Relaxed structures: I4/mmm In(101) on Fddd TiSi2(111)

7 cells of In(101) on 3 of TiSi2(111), with [10-1] along [01-1]; the film is strained by +3.0% and −1.8% in the plane and −0.7% along its normal. The learned potential PET-MAD placed the film on the substrate, for up to three pairs of terminations. DFT then relaxed up to 6 Å on each side of the interface, with the rest of the substrate held and the rest of the film rigid, and the same atoms of each slab alone.

The interface (In35Si48Ti24), relaxed in r2SCAN+rVV10:
107
Lattice="-3.557 4.729 0 -10.7125 -4.729 0 0 0 40.32" pbc="T T F"
Si -11.875 -0.76 6.906
Si -7.118 -0.76 6.906
Si -2.362 -0.76 6.906
Si -10.578 -2.696 7.485
Si -9.378 2.034 7.485
Si -4.622 2.034 7.485
Ti -9.451 -0.42 7.829
Ti -4.694 -0.42 7.829
Ti -3.495 4.31 7.829
Ti -8.276 -3.191 8.63
Ti -7.077 1.538 8.63
Ti -2.32 1.538 8.63
Si -11.788 -0.974 9.241
Si -7.031 -0.974 9.241
Si -2.275 -0.974 9.241
Si -10.624 -3.79 9.971
Si -9.424 0.939 9.971
Si -4.668 0.939 9.971
Si -9.494 -1.561 10.243
Si -4.738 -1.561 10.243
Si -3.538 3.168 10.243
Si -11.896 0.415 11.217
Si -7.139 0.415 11.217
Si -2.382 0.415 11.217
Ti -11.838 -2.147 11.527
Ti -7.081 -2.147 11.527
Ti -5.882 2.582 11.527
Ti -9.471 -0.218 12.434
Ti -4.715 -0.218 12.434
Ti -3.515 4.511 12.434
Si -9.451 -2.74 12.758
Si -8.251 1.989 12.758
Si -3.495 1.989 12.758
Si -11.829 -0.826 13.687
Si -7.072 -0.826 13.687
Si -2.316 -0.826 13.687
Si -10.692 1.402 13.968
Si -5.935 1.402 13.968
Si -1.179 1.402 13.968
Si -9.513 -1.414 14.897
Si -4.756 -1.414 14.897
Si -3.557 3.315 14.897
Ti -9.492 -3.936 15.221
Ti -8.293 0.793 15.221
Ti -3.536 0.793 15.221
Ti -11.885 -2.016 16.145
Ti -7.134 -2.01 16.139
Ti -5.933 2.714 16.139
Si -10.658 0.175 16.43
Si -5.9 0.177 16.433
Si -1.146 0.172 16.427
Si -9.474 -2.594 17.41
Si -8.284 2.142 17.405
Si -3.522 2.132 17.41
Si -13.094 -0.373 17.67
Si -8.352 -0.369 17.661
Si -3.587 -0.377 17.669
Si -10.68 1.511 18.489
Si -5.933 1.509 18.497
Si -1.144 1.498 18.485
Ti -10.718 -0.992 19.006
Ti -5.968 -0.993 19.017
Ti -4.749 3.721 19.031
Ti -8.35 0.889 19.848
Ti -9.518 -3.859 19.88
Ti -3.593 0.867 19.869
Si -7.143 3.086 20.05
Si -8.356 -1.614 20.051
Si -2.373 3.08 20.053
Si -1.187 0.996 20.844
Si -5.952 0.982 20.894
Si -10.681 1.13 20.896
In -5.743 -1.522 22.282
In -4.168 2.725 22.271
In -12.142 -0.538 22.582
In -8.991 -0.477 22.594
In -2.902 -0.071 22.81
In -10.459 -3.044 23.012
In -6.974 1.574 23.439
In -3.629 2.053 25.319
In -8.663 -1.943 25.546
In -9.315 1.254 25.585
In -11.898 -0.621 25.666
In -6.004 -0.223 25.665
In -0.607 0.794 25.74
In -2.969 -1.222 25.799
In -10.594 -1.982 28.355
In -4.986 -1.307 28.355
In -13.648 -0.631 28.355
In -8.041 0.044 28.355
In -2.434 0.72 28.355
In -11.096 1.396 28.355
In -5.488 2.071 28.355
In -9.427 -3.539 30.965
In -12.482 -2.188 30.965
In -6.874 -1.512 30.965
In -9.929 -0.161 30.965
In -4.322 0.514 30.965
In -7.377 1.866 30.965
In -4.824 3.892 30.965
In -11.323 -3.736 33.661
In -8.77 -1.709 33.661
In -3.163 -1.034 33.661
In -11.825 -0.358 33.661
In -6.218 0.318 33.661
In -9.272 1.669 33.661
In -3.665 2.344 33.661

The strained slab of I4/mmm In(101) alone (In35), relaxed in r2SCAN+rVV10:
35
Lattice="-3.557 4.729 0 -10.7125 -4.729 0 0 0 24" pbc="T T F"
In -9.352 -3.716 6.696
In -12.404 -2.366 6.695
In -6.799 -1.689 6.694
In -9.854 -0.336 6.694
In -4.242 0.334 6.692
In -7.299 1.686 6.694
In -4.745 3.711 6.693
In -11.279 -3.928 9.405
In -8.726 -1.901 9.405
In -3.119 -1.224 9.405
In -11.78 -0.55 9.406
In -6.174 0.126 9.404
In -9.228 1.478 9.406
In -3.622 2.153 9.405
In -10.646 -2.032 11.987
In -5.039 -1.356 11.987
In -13.701 -0.681 11.987
In -8.094 -0.005 11.987
In -2.486 0.671 11.987
In -11.149 1.346 11.987
In -5.541 2.022 11.987
In -9.48 -3.589 14.597
In -12.535 -2.238 14.597
In -6.927 -1.562 14.597
In -9.982 -0.211 14.597
In -4.375 0.465 14.597
In -7.429 1.816 14.597
In -4.877 3.843 14.597
In -11.375 -3.785 17.292
In -8.823 -1.759 17.292
In -3.215 -1.083 17.292
In -11.878 -0.407 17.292
In -6.27 0.268 17.292
In -9.325 1.619 17.292
In -3.718 2.295 17.292
